Relaxed point defects in LaPd5 (P6/mmm)

Each is one defect in a periodic cell, named by the atoms that it adds and removes. Nearby atoms may have rearranged, and its site needn't be the most stable one. Unless it was free, the lattice is the bulk crystal's, which may come from another functional.

One interstitial H atom (HLa2Pd10), relaxed in r2SCAN with the lattice free:
13
Lattice="2.641 -4.5743 0 -0.0025 9.1471 0.0001 0 -0.0001 9.0267" pbc="T T T"
La 0.016 9.091 0.216
Pd 2.574 -0.054 2.254
Pd 1.378 2.305 2.254
Pd 1.378 6.731 2.254
La 0.016 9.091 4.291
Pd 0.024 3.009 4.557
Pd -0.001 6.045 4.557
Pd 1.015 1.68 6.767
Pd 0.655 4.521 6.767
H 1.941 5.756 6.767
Pd 1 7.387 6.767
Pd 0.024 3.009 8.977
Pd -0.001 6.045 8.977
